Relaxed structures from a DFT study of Nb on W's site in free-standing monolayer WSe2 (2H) under 2% biaxial compression

They can include metastable forms and reference structures, such as a clean host or a free molecule. Learned potentials proposed many of the starting structures, and made any amorphous part.

A slab (NbSe72W35, charge +2, net moment 1 μB), relaxed in r2SCAN+rVV10:
108
Lattice="19.3992 0 0 -9.6996 16.8002 0 0 0 19" pbc="T T F"
Se -0.001 1.902 7.792
Se 3.236 1.867 7.812
Se 6.471 1.865 7.807
Se 9.699 1.866 7.806
Se 12.932 1.867 7.808
Se 16.171 1.863 7.818
Se -1.619 4.683 7.8
Se 1.622 4.678 7.807
Se 4.852 4.667 7.809
Se 8.085 4.667 7.808
Se 11.317 4.665 7.808
Se 14.548 4.667 7.807
Se -3.232 7.469 7.808
Se 0.001 7.47 7.808
Se 3.236 7.471 7.806
Se 6.468 7.465 7.806
Se 9.7 7.465 7.808
Se 12.934 7.467 7.805
Se -4.846 10.264 7.807
Se -1.613 10.268 7.805
Se 1.617 10.266 7.805
Se 4.847 10.262 7.806
Se 8.084 10.264 7.809
Se 11.319 10.262 7.807
Se -6.455 13.057 7.806
Se -3.227 13.062 7.806
Se 0 13.064 7.805
Se 3.231 13.064 7.809
Se 6.458 13.055 7.804
Se 9.699 13.066 7.814
Se -8.049 15.846 7.788
Se 8.052 15.848 7.794
Se -4.837 15.863 7.808
Se -1.611 15.865 7.806
Se 1.614 15.864 7.808
Se 4.834 15.86 7.799
W 9.701 0 9.499
W -1.617 2.833 9.499
W 1.624 2.815 9.5
W 4.856 2.798 9.5
W 8.086 2.8 9.499
W 11.313 2.796 9.499
W 14.55 2.801 9.499
W -3.234 5.601 9.499
W -0.001 5.603 9.499
W 3.236 5.61 9.499
W 6.468 5.6 9.5
W 9.702 5.599 9.499
W 12.934 5.603 9.499
W -4.849 8.399 9.499
W -1.616 8.406 9.499
W 1.619 8.402 9.499
W 4.853 8.398 9.499
W 8.082 8.398 9.5
W 11.318 8.397 9.499
W -6.462 11.194 9.5
W -3.229 11.196 9.499
W 0.003 11.199 9.499
W 3.231 11.196 9.499
W 6.46 11.193 9.5
W 9.705 11.195 9.5
W -8.067 13.987 9.5
W -4.84 13.993 9.5
W -1.613 13.999 9.499
W 1.611 13.996 9.499
W 4.85 14 9.499
W 8.066 13.982 9.5
Nb -9.69 16.797 9.5
W -6.452 16.797 9.5
W -3.224 16.798 9.5
W 3.231 16.798 9.499
W 6.435 16.783 9.499
Se -0.001 1.903 11.207
Se 3.236 1.867 11.188
Se 6.472 1.865 11.192
Se 9.699 1.866 11.193
Se 12.932 1.867 11.19
Se 16.17 1.863 11.181
Se -1.619 4.683 11.199
Se 1.622 4.678 11.192
Se 4.852 4.667 11.19
Se 8.085 4.667 11.191
Se 11.318 4.665 11.19
Se 14.548 4.667 11.191
Se -3.232 7.469 11.19
Se 0.001 7.47 11.19
Se 3.235 7.471 11.193
Se 6.468 7.465 11.193
Se 9.7 7.465 11.191
Se 12.934 7.467 11.193
Se -4.846 10.263 11.191
Se -1.613 10.268 11.193
Se 1.617 10.266 11.193
Se 4.847 10.262 11.193
Se 8.084 10.264 11.19
Se 11.319 10.262 11.192
Se -6.455 13.056 11.193
Se -3.226 13.062 11.193
Se 0 13.063 11.193
Se 3.231 13.064 11.189
Se 6.457 13.055 11.196
Se 9.699 13.066 11.186
Se -8.049 15.846 11.212
Se 8.052 15.849 11.206
Se -4.837 15.863 11.191
Se -1.611 15.865 11.192
Se 1.615 15.864 11.191
Se 4.833 15.86 11.2

A slab (NbSe72W35, charge +2, net moment 3 μB), relaxed in r2SCAN+rVV10:
108
Lattice="19.3992 0 0 -9.6996 16.8002 0 0 0 19" pbc="T T F"
Se 0 1.912 7.814
Se 3.234 1.867 7.804
Se 6.468 1.87 7.814
Se 9.701 1.869 7.81
Se 12.929 1.869 7.81
Se 16.17 1.865 7.825
Se -1.621 4.7 7.795
Se 1.623 4.687 7.806
Se 4.852 4.669 7.812
Se 8.084 4.669 7.812
Se 11.317 4.668 7.809
Se 14.548 4.671 7.809
Se -3.235 7.474 7.809
Se 0.002 7.477 7.811
Se 3.235 7.474 7.81
Se 6.467 7.468 7.806
Se 9.7 7.466 7.812
Se 12.933 7.467 7.81
Se -4.848 10.265 7.81
Se -1.615 10.269 7.81
Se 1.614 10.27 7.806
Se 4.846 10.264 7.811
Se 8.083 10.265 7.812
Se 11.316 10.266 7.814
Se -6.455 13.054 7.804
Se -3.229 13.066 7.814
Se 0 13.067 7.81
Se 3.227 13.063 7.812
Se 6.453 13.053 7.806
Se 9.701 13.067 7.805
Se -8.036 15.84 7.783
Se 8.044 15.845 7.814
Se -4.833 15.865 7.805
Se -1.613 15.868 7.81
Se 1.61 15.867 7.809
Se 4.819 15.856 7.796
W 3.264 0.004 9.5
W 6.472 -0.002 9.502
W 9.7 0.002 9.503
W 12.925 0 9.502
W 1.636 2.827 9.5
W 4.841 2.799 9.501
W 8.086 2.801 9.502
W 11.316 2.803 9.502
W 14.545 2.804 9.501
W -1.62 2.866 9.5
W -3.236 5.609 9.502
W -0.002 5.609 9.501
W 3.237 5.609 9.501
W 6.467 5.606 9.502
W 9.703 5.599 9.503
W 12.932 5.601 9.502
W -4.849 8.4 9.503
W -1.618 8.404 9.502
W 1.618 8.41 9.502
W 4.855 8.399 9.502
W 8.079 8.398 9.503
W 11.318 8.399 9.503
W -6.461 11.199 9.502
W -3.232 11.198 9.503
W 0.002 11.2 9.503
W 3.227 11.196 9.502
W 6.462 11.195 9.502
W 9.698 11.209 9.502
W -8.068 13.972 9.501
W -4.851 14.001 9.502
W -1.613 14.003 9.503
W 1.613 14.002 9.503
W 4.843 14 9.502
W 8.069 13.971 9.501
Nb -9.653 16.774 9.5
W 6.409 16.772 9.501
Se 0 1.911 11.185
Se 3.233 1.867 11.197
Se 6.467 1.87 11.19
Se 9.701 1.869 11.195
Se 12.93 1.869 11.194
Se 16.171 1.865 11.176
Se -1.621 4.699 11.206
Se 1.623 4.686 11.195
Se 4.852 4.669 11.191
Se 8.084 4.669 11.193
Se 11.317 4.668 11.196
Se 14.548 4.67 11.195
Se -3.235 7.473 11.196
Se 0.002 7.475 11.193
Se 3.235 7.473 11.194
Se 6.467 7.467 11.199
Se 9.7 7.466 11.193
Se 12.933 7.466 11.195
Se -4.848 10.265 11.195
Se -1.615 10.268 11.195
Se 1.615 10.269 11.199
Se 4.846 10.264 11.194
Se 8.083 10.265 11.192
Se 11.316 10.266 11.191
Se -6.456 13.055 11.199
Se -3.23 13.067 11.191
Se 0 13.067 11.195
Se 3.227 13.063 11.193
Se 6.453 13.053 11.197
Se 9.701 13.068 11.197
Se -8.036 15.84 11.217
Se 8.045 15.845 11.187
Se -4.834 15.866 11.197
Se -1.613 15.869 11.195
Se 1.61 15.868 11.196
Se 4.82 15.857 11.207

A slab (NbSe72W35, charge +2, net moment 1 μB), relaxed in r2SCAN+rVV10:
108
Lattice="19.3992 0 0 -9.6996 16.8002 0 0 0 19" pbc="T T F"
Se 0.002 1.902 7.793
Se 3.229 1.863 7.82
Se 6.468 1.867 7.809
Se 9.7 1.865 7.806
Se 12.928 1.866 7.807
Se 16.165 1.867 7.811
Se -1.621 4.678 7.807
Se 1.621 4.684 7.8
Se 4.852 4.667 7.809
Se 8.082 4.665 7.81
Se 11.315 4.667 7.808
Se 14.548 4.667 7.809
Se -3.234 7.471 7.806
Se 0 7.47 7.809
Se 3.233 7.469 7.809
Se 6.466 7.467 7.807
Se 9.7 7.465 7.809
Se 12.932 7.465 7.807
Se -4.846 10.262 7.807
Se -1.616 10.266 7.806
Se 1.615 10.268 7.806
Se 4.847 10.263 7.808
Se 8.081 10.262 7.808
Se 11.316 10.264 7.81
Se -6.457 13.055 7.806
Se -3.23 13.064 7.81
Se 0.001 13.063 7.806
Se 3.228 13.062 7.806
Se 6.458 13.057 7.808
Se 9.701 13.065 7.814
Se -8.05 15.849 7.795
Se 8.05 15.846 7.787
Se -4.832 15.86 7.8
Se -1.614 15.864 7.809
Se 1.612 15.865 7.807
Se 4.839 15.863 7.808
W 6.469 -0.001 9.501
W 9.699 0 9.5
W -1.623 2.817 9.5
W 1.617 2.836 9.5
W 4.851 2.801 9.501
W 8.087 2.796 9.5
W 11.314 2.8 9.5
W 14.544 2.798 9.499
W -3.235 5.61 9.5
W 0.003 5.602 9.5
W 3.235 5.601 9.501
W 6.466 5.604 9.501
W 9.698 5.599 9.5
W 12.932 5.601 9.5
W -1.618 8.403 9.5
W 1.617 8.407 9.5
W 4.85 8.399 9.5
W 8.083 8.397 9.501
W 11.318 8.398 9.5
W 14.547 8.398 9.5
W -6.459 11.193 9.501
W -3.23 11.196 9.5
W -0.002 11.199 9.5
W 3.231 11.197 9.5
W 6.463 11.193 9.5
W 9.695 11.195 9.501
W -8.067 13.983 9.501
W -4.848 14 9.501
W -1.61 13.996 9.5
W 1.614 13.998 9.5
W 4.841 13.993 9.5
W 8.071 13.989 9.5
W -6.433 16.781 9.501
W 3.225 16.798 9.499
W 6.453 16.797 9.5
Nb 9.691 16.795 9.5
Se 0.001 1.903 11.207
Se 3.229 1.863 11.181
Se 6.469 1.867 11.192
Se 9.701 1.865 11.194
Se 12.929 1.865 11.192
Se 16.165 1.867 11.188
Se -1.621 4.678 11.193
Se 1.62 4.684 11.201
Se 4.852 4.667 11.192
Se 8.083 4.665 11.191
Se 11.315 4.667 11.192
Se 14.548 4.667 11.19
Se -3.234 7.471 11.194
Se 0 7.47 11.191
Se 3.233 7.469 11.191
Se 6.466 7.467 11.194
Se 9.7 7.465 11.192
Se 12.932 7.465 11.194
Se -4.845 10.262 11.194
Se -1.616 10.266 11.194
Se 1.615 10.268 11.194
Se 4.847 10.264 11.193
Se 8.081 10.262 11.193
Se 11.316 10.264 11.191
Se -6.457 13.055 11.195
Se -3.23 13.064 11.19
Se 0.002 13.063 11.194
Se 3.228 13.063 11.193
Se 6.457 13.057 11.192
Se 9.701 13.065 11.187
Se -8.051 15.849 11.207
Se 8.05 15.847 11.213
Se -4.832 15.86 11.202
Se -1.613 15.864 11.191
Se 1.613 15.865 11.192
Se 4.839 15.863 11.191

A slab (NbSe72W35, charge +1), relaxed in r2SCAN+rVV10:
108
Lattice="19.3992 0 0 -9.6996 16.8002 0 0 0 19" pbc="T T F"
Se -0.003 1.901 7.797
Se 3.234 1.869 7.812
Se 6.471 1.865 7.807
Se 9.697 1.865 7.808
Se 12.931 1.868 7.809
Se 16.173 1.862 7.824
Se -1.621 4.686 7.797
Se 1.621 4.677 7.809
Se 4.849 4.665 7.813
Se 8.083 4.668 7.809
Se 11.317 4.665 7.81
Se 14.547 4.666 7.809
Se -3.233 7.469 7.81
Se -0.001 7.469 7.811
Se 3.234 7.473 7.806
Se 6.468 7.465 7.809
Se 9.698 7.464 7.809
Se 12.932 7.468 7.808
Se -4.848 10.263 7.807
Se -1.616 10.27 7.807
Se 1.617 10.266 7.808
Se 4.844 10.261 7.806
Se 8.082 10.266 7.812
Se 11.319 10.262 7.807
Se -6.461 13.06 7.814
Se -3.227 13.062 7.804
Se -0.003 13.063 7.807
Se 3.229 13.065 7.81
Se 6.46 13.057 7.811
Se 9.697 13.062 7.81
Se -8.05 15.847 7.784
Se -4.841 15.864 7.813
Se -1.614 15.865 7.808
Se 1.615 15.864 7.81
Se 4.83 15.859 7.797
Se 8.05 15.851 7.795
W 3.239 0 9.5
W 6.473 0.001 9.5
W 12.933 0.001 9.499
W -1.615 2.845 9.5
W 1.625 2.815 9.5
W 4.857 2.793 9.5
W 8.083 2.802 9.5
W 11.312 2.796 9.499
W 14.548 2.799 9.499
W -3.235 5.6 9.499
W -0.004 5.599 9.5
W 3.234 5.614 9.5
W 6.466 5.6 9.5
W 9.701 5.598 9.499
W 12.933 5.605 9.499
W -4.849 8.399 9.499
W -1.617 8.408 9.499
W 1.617 8.401 9.5
W 4.851 8.398 9.5
W 8.083 8.399 9.5
W 11.313 8.397 9.499
W -6.463 11.192 9.5
W -3.234 11.199 9.499
W 0.002 11.198 9.499
W 3.232 11.198 9.499
W 6.453 11.19 9.5
W 9.707 11.196 9.5
W -4.834 13.99 9.5
W -1.615 13.999 9.499
W 1.609 13.995 9.499
W 4.845 14.002 9.5
W 8.079 13.986 9.5
W 11.314 13.994 9.5
Nb -9.686 16.79 9.5
W 0.001 16.798 9.499
W 6.43 16.775 9.5
Se -0.003 1.901 11.203
Se 3.235 1.87 11.188
Se 6.472 1.865 11.193
Se 9.697 1.864 11.191
Se 12.93 1.868 11.19
Se 16.173 1.862 11.176
Se -1.621 4.686 11.203
Se 1.621 4.677 11.191
Se 4.849 4.666 11.187
Se 8.083 4.668 11.19
Se 11.317 4.665 11.188
Se 14.547 4.666 11.189
Se -3.233 7.469 11.188
Se -0.001 7.469 11.188
Se 3.234 7.473 11.193
Se 6.468 7.465 11.191
Se 9.698 7.464 11.191
Se 12.932 7.468 11.191
Se -4.848 10.263 11.191
Se -1.616 10.27 11.192
Se 1.617 10.266 11.191
Se 4.844 10.262 11.194
Se 8.082 10.266 11.187
Se 11.32 10.262 11.192
Se -6.461 13.06 11.185
Se -3.226 13.062 11.195
Se -0.003 13.063 11.192
Se 3.229 13.065 11.189
Se 6.46 13.057 11.189
Se 9.697 13.061 11.19
Se -8.05 15.847 11.216
Se -4.841 15.863 11.187
Se -1.614 15.865 11.191
Se 1.615 15.864 11.188
Se 4.83 15.859 11.202
Se 8.05 15.851 11.205

A slab (NbSe72W35, charge +1, net moment 2 μB), relaxed in r2SCAN+rVV10:
108
Lattice="19.3992 0 0 -9.6996 16.8002 0 0 0 19" pbc="T T F"
Se 0 1.903 7.792
Se 3.233 1.866 7.816
Se 6.469 1.866 7.81
Se 9.7 1.866 7.809
Se 12.931 1.866 7.811
Se 16.167 1.865 7.817
Se -1.62 4.68 7.806
Se 1.62 4.68 7.806
Se 4.852 4.668 7.81
Se 8.084 4.666 7.81
Se 11.317 4.666 7.811
Se 14.549 4.668 7.81
Se -3.233 7.47 7.809
Se 0 7.471 7.81
Se 3.234 7.471 7.808
Se 6.467 7.466 7.808
Se 9.7 7.465 7.81
Se 12.934 7.466 7.809
Se -4.846 10.264 7.809
Se -1.615 10.267 7.808
Se 1.615 10.267 7.808
Se 4.847 10.264 7.809
Se 8.083 10.264 7.81
Se 11.318 10.264 7.81
Se -6.457 13.056 7.807
Se -3.229 13.064 7.81
Se 0 13.065 7.808
Se 3.23 13.064 7.81
Se 6.457 13.056 7.807
Se 9.7 13.066 7.816
Se -8.052 15.848 7.791
Se 8.051 15.848 7.792
Se -4.837 15.863 7.807
Se -1.613 15.864 7.809
Se 1.613 15.864 7.81
Se 4.837 15.862 7.807
Nb 0 -0.001 9.5
W 9.7 0 9.501
W -1.619 2.822 9.5
W 1.621 2.822 9.5
W 4.853 2.801 9.5
W 8.085 2.799 9.5
W 11.315 2.798 9.501
W 14.547 2.801 9.501
W -3.234 5.606 9.5
W 0 5.605 9.5
W 3.235 5.606 9.5
W 6.467 5.601 9.5
W 9.7 5.599 9.5
W 12.933 5.601 9.501
W -4.85 8.399 9.501
W -1.617 8.404 9.5
W 1.618 8.404 9.5
W 4.85 8.399 9.5
W 8.082 8.398 9.5
W 11.318 8.398 9.501
W -6.461 11.194 9.501
W -3.229 11.197 9.501
W 0 11.2 9.501
W 3.23 11.197 9.5
W 6.462 11.194 9.5
W 9.7 11.196 9.5
W -8.066 13.986 9.5
W -4.845 13.997 9.5
W -1.612 13.998 9.501
W 1.613 13.998 9.501
W 4.846 13.997 9.501
W 8.066 13.986 9.5
W -6.446 16.792 9.5
W -3.226 16.798 9.5
W 3.227 16.798 9.501
W 6.446 16.791 9.501
Se 0.001 1.903 11.208
Se 3.233 1.866 11.184
Se 6.469 1.866 11.19
Se 9.7 1.866 11.192
Se 12.931 1.866 11.191
Se 16.168 1.865 11.184
Se -1.619 4.679 11.194
Se 1.621 4.679 11.194
Se 4.851 4.668 11.19
Se 8.084 4.666 11.19
Se 11.316 4.666 11.191
Se 14.549 4.668 11.191
Se -3.233 7.47 11.192
Se 0.001 7.471 11.19
Se 3.234 7.47 11.191
Se 6.467 7.466 11.192
Se 9.7 7.465 11.191
Se 12.933 7.466 11.192
Se -4.846 10.264 11.192
Se -1.615 10.267 11.193
Se 1.615 10.267 11.193
Se 4.847 10.264 11.192
Se 8.083 10.264 11.19
Se 11.317 10.264 11.191
Se -6.457 13.057 11.194
Se -3.229 13.064 11.191
Se 0 13.065 11.193
Se 3.23 13.064 11.191
Se 6.457 13.056 11.194
Se 9.7 13.066 11.185
Se -8.051 15.848 11.209
Se 8.052 15.848 11.209
Se -4.837 15.863 11.193
Se -1.613 15.865 11.192
Se 1.613 15.864 11.192
Se 4.837 15.862 11.195

A slab (NbSe72W35, net moment 1 μB), relaxed in r2SCAN+rVV10:
108
Lattice="19.3992 0 0 -9.6996 16.8002 0 0 0 19" pbc="T T F"
Se 0 1.902 7.787
Se 3.236 1.866 7.813
Se 6.468 1.866 7.813
Se 9.699 1.868 7.81
Se 12.933 1.867 7.811
Se 16.166 1.865 7.813
Se -1.62 4.676 7.811
Se 1.619 4.672 7.815
Se 4.85 4.669 7.811
Se 8.084 4.667 7.811
Se 11.315 4.667 7.81
Se 14.548 4.67 7.808
Se -3.234 7.469 7.81
Se -0.001 7.471 7.808
Se 3.233 7.468 7.81
Se 6.465 7.465 7.811
Se 9.699 7.468 7.811
Se 12.933 7.467 7.81
Se -4.848 10.265 7.811
Se -1.614 10.266 7.809
Se 1.615 10.265 7.809
Se 4.846 10.264 7.81
Se 8.083 10.266 7.811
Se 11.316 10.265 7.81
Se -6.454 13.056 7.803
Se -3.23 13.063 7.811
Se 0 13.065 7.809
Se 3.231 13.064 7.811
Se 6.454 13.056 7.801
Se 9.7 13.072 7.821
Se -8.049 15.847 7.793
Se 8.056 15.849 7.795
Se -4.838 15.864 7.811
Se -1.611 15.864 7.808
Se 1.613 15.865 7.807
Se 4.839 15.864 7.807
Nb 0.005 0.008 9.5
W 3.248 -0.001 9.501
W 9.7 0 9.499
W -1.617 2.81 9.499
W 1.621 2.803 9.501
W 4.851 2.804 9.501
W 8.084 2.801 9.5
W 11.316 2.8 9.499
W 14.55 2.806 9.499
W -3.238 5.605 9.499
W -0.002 5.611 9.5
W 3.236 5.606 9.501
W 6.467 5.598 9.501
W 9.7 5.601 9.5
W 12.931 5.6 9.499
W -4.849 8.4 9.5
W -1.616 8.401 9.5
W 1.616 8.4 9.5
W 4.848 8.4 9.5
W 8.079 8.399 9.5
W 11.318 8.399 9.5
W -6.465 11.197 9.5
W -3.228 11.196 9.5
W 0.001 11.2 9.5
W 3.228 11.197 9.499
W 6.462 11.198 9.499
W 9.701 11.198 9.499
W -8.054 13.986 9.499
W -4.846 13.993 9.5
W -1.614 13.999 9.5
W 1.614 13.999 9.499
W 4.849 13.997 9.498
W 8.055 13.983 9.499
W -3.221 16.795 9.5
W 3.225 16.795 9.498
W 6.448 16.796 9.498
Se 0 1.901 11.213
Se 3.236 1.865 11.189
Se 6.468 1.866 11.188
Se 9.7 1.867 11.189
Se 12.933 1.866 11.186
Se 16.166 1.865 11.184
Se -1.62 4.675 11.189
Se 1.618 4.672 11.187
Se 4.851 4.668 11.191
Se 8.085 4.667 11.19
Se 11.315 4.666 11.189
Se 14.547 4.669 11.19
Se -3.234 7.469 11.19
Se -0.001 7.471 11.193
Se 3.233 7.469 11.191
Se 6.465 7.465 11.19
Se 9.699 7.468 11.189
Se 12.933 7.466 11.189
Se -4.848 10.265 11.189
Se -1.614 10.266 11.191
Se 1.615 10.265 11.19
Se 4.847 10.265 11.189
Se 8.082 10.266 11.188
Se 11.316 10.265 11.19
Se -6.454 13.056 11.197
Se -3.229 13.063 11.19
Se 0.001 13.066 11.189
Se 3.231 13.065 11.187
Se 6.455 13.056 11.197
Se 9.699 13.073 11.178
Se -8.051 15.847 11.207
Se 8.055 15.849 11.202
Se -4.839 15.864 11.189
Se -1.61 15.864 11.192
Se 1.613 15.865 11.19
Se 4.839 15.864 11.19

A slab (NbSe72W35, charge +1, net moment 2 μB), relaxed in HSE06:
108
Lattice="19.3288 0 0 -9.6644 16.7392 0 0 0 19" pbc="T T F"
Se 0 1.895 7.797
Se 3.221 1.859 7.82
Se 6.446 1.86 7.813
Se 9.664 1.86 7.811
Se 12.883 1.86 7.813
Se 16.108 1.86 7.821
Se -1.615 4.663 7.809
Se 1.614 4.662 7.809
Se 4.834 4.652 7.814
Se 8.054 4.65 7.814
Se 11.274 4.65 7.814
Se 14.495 4.652 7.814
Se -3.222 7.444 7.813
Se 0 7.444 7.814
Se 3.222 7.443 7.813
Se 6.443 7.439 7.812
Se 9.664 7.439 7.814
Se 12.886 7.44 7.812
Se -4.829 10.227 7.812
Se -1.609 10.23 7.811
Se 1.609 10.23 7.811
Se 4.829 10.227 7.812
Se 8.052 10.227 7.814
Se 11.276 10.227 7.814
Se -6.434 13.01 7.81
Se -3.218 13.017 7.814
Se 0 13.017 7.811
Se 3.218 13.017 7.814
Se 6.434 13.01 7.81
Se 9.665 13.019 7.82
Se -8.022 15.791 7.796
Se -4.819 15.806 7.809
Se -1.607 15.808 7.812
Se 1.607 15.808 7.813
Se 4.819 15.806 7.809
Se 8.024 15.792 7.797
Nb 0.002 -0.001 9.5
W 9.664 0.001 9.5
W -1.615 2.814 9.5
W 1.615 2.812 9.5
W 4.836 2.792 9.5
W 8.056 2.789 9.5
W 11.273 2.789 9.5
W 14.493 2.792 9.5
W -3.223 5.586 9.5
W -0.001 5.583 9.5
W 3.222 5.585 9.5
W 6.443 5.582 9.5
W 9.664 5.58 9.5
W 12.885 5.582 9.5
W -4.834 8.369 9.5
W -1.612 8.374 9.5
W 1.612 8.374 9.5
W 4.833 8.369 9.5
W 8.052 8.368 9.5
W 11.277 8.367 9.5
W -6.438 11.155 9.5
W -3.218 11.156 9.5
W 0 11.159 9.5
W 3.218 11.156 9.5
W 6.438 11.155 9.5
W 9.664 11.156 9.5
W -8.037 13.935 9.5
W -4.828 13.947 9.5
W -1.606 13.947 9.5
W 1.607 13.947 9.5
W 4.829 13.948 9.5
W 8.037 13.935 9.5
W -6.422 16.731 9.5
W -3.215 16.737 9.5
W 3.216 16.737 9.5
W 6.421 16.731 9.5
Se 0 1.895 11.203
Se 3.221 1.859 11.18
Se 6.446 1.86 11.186
Se 9.664 1.86 11.188
Se 12.883 1.86 11.186
Se 16.108 1.86 11.179
Se 8.054 4.65 11.186
Se -1.615 4.663 11.191
Se 1.614 4.662 11.191
Se 4.834 4.652 11.186
Se 11.274 4.65 11.186
Se 14.495 4.652 11.186
Se -3.222 7.444 11.187
Se 0 7.444 11.186
Se 3.222 7.443 11.187
Se 6.443 7.439 11.188
Se 9.664 7.439 11.186
Se 12.886 7.44 11.188
Se -4.829 10.227 11.187
Se -1.609 10.23 11.189
Se 1.609 10.23 11.189
Se 4.829 10.227 11.187
Se 8.052 10.227 11.186
Se 11.276 10.227 11.186
Se -6.433 13.01 11.19
Se -3.217 13.017 11.186
Se 0.001 13.017 11.189
Se 3.218 13.017 11.186
Se 6.434 13.01 11.19
Se 9.664 13.02 11.18
Se -8.022 15.792 11.204
Se -4.819 15.806 11.19
Se -1.607 15.807 11.187
Se 1.607 15.808 11.187
Se 4.819 15.806 11.191
Se 8.024 15.792 11.202

A slab (NbSe72W35, net moment 1 μB), relaxed in HSE06:
108
Lattice="19.3288 0 0 -9.6644 16.7392 0 0 0 19" pbc="T T F"
Se 0 1.895 7.787
Se 3.225 1.862 7.815
Se 6.445 1.86 7.817
Se 9.665 1.86 7.814
Se 12.886 1.86 7.817
Se 16.106 1.86 7.818
Se 8.055 4.65 7.814
Se 11.275 4.649 7.814
Se -1.614 4.658 7.817
Se 1.614 4.656 7.819
Se 4.834 4.653 7.813
Se 14.495 4.653 7.812
Se -3.221 7.442 7.814
Se 0 7.444 7.811
Se 3.222 7.443 7.813
Se 6.442 7.438 7.814
Se 9.665 7.44 7.816
Se 12.887 7.439 7.814
Se -4.829 10.228 7.816
Se -1.608 10.229 7.813
Se 1.609 10.229 7.813
Se 4.83 10.227 7.815
Se 8.054 10.228 7.815
Se 11.276 10.227 7.814
Se -6.429 13.008 7.804
Se -3.217 13.017 7.815
Se 0 13.018 7.814
Se 3.219 13.018 7.817
Se 6.429 13.008 7.803
Se 9.664 13.025 7.829
Se -8.025 15.792 7.801
Se -4.823 15.808 7.816
Se -1.605 15.807 7.811
Se 1.606 15.807 7.812
Se 4.821 15.807 7.813
Se 8.025 15.792 7.803
Nb 0.001 0.019 9.5
W 3.236 0.006 9.5
W 9.665 0 9.5
W 16.087 0 9.5
W -1.61 2.796 9.5
W 1.615 2.791 9.5
W 4.833 2.795 9.5
W 8.055 2.791 9.5
W 11.274 2.79 9.5
W 14.497 2.797 9.5
W -3.226 5.585 9.5
W -0.001 5.592 9.5
W 3.227 5.588 9.5
W 6.445 5.579 9.5
W 9.665 5.58 9.5
W 12.885 5.58 9.5
W -4.831 8.369 9.5
W -1.609 8.372 9.5
W 1.611 8.371 9.5
W 4.832 8.369 9.5
W 8.05 8.368 9.5
W 11.279 8.369 9.5
W -6.442 11.159 9.5
W -3.215 11.157 9.5
W 0.001 11.16 9.5
W 3.216 11.156 9.5
W 6.44 11.159 9.5
W 9.667 11.155 9.5
W -8.018 13.933 9.5
W -4.831 13.942 9.5
W -1.608 13.95 9.5
W 1.607 13.95 9.5
W 4.834 13.945 9.5
W 8.017 13.929 9.5
W -3.21 16.734 9.5
W 3.212 16.733 9.5
Se 0 1.895 11.213
Se 3.225 1.862 11.185
Se 6.445 1.86 11.184
Se 9.664 1.86 11.186
Se 12.886 1.86 11.183
Se 16.106 1.86 11.182
Se 8.055 4.65 11.186
Se 11.275 4.649 11.186
Se -1.613 4.658 11.184
Se 1.614 4.656 11.181
Se 4.834 4.653 11.187
Se 14.495 4.653 11.188
Se -3.221 7.442 11.187
Se 0 7.444 11.189
Se 3.222 7.443 11.187
Se 6.442 7.438 11.187
Se 9.665 7.44 11.184
Se 12.887 7.439 11.186
Se -4.829 10.228 11.184
Se -1.608 10.229 11.188
Se 1.609 10.229 11.188
Se 4.83 10.227 11.185
Se 8.054 10.228 11.185
Se 11.276 10.227 11.187
Se -6.429 13.008 11.196
Se -3.217 13.017 11.185
Se 0 13.018 11.187
Se 3.219 13.018 11.184
Se 6.429 13.008 11.198
Se 9.664 13.025 11.172
Se -8.025 15.792 11.199
Se -4.823 15.808 11.184
Se -1.606 15.807 11.189
Se 1.606 15.807 11.189
Se 4.821 15.807 11.188
Se 8.026 15.792 11.197
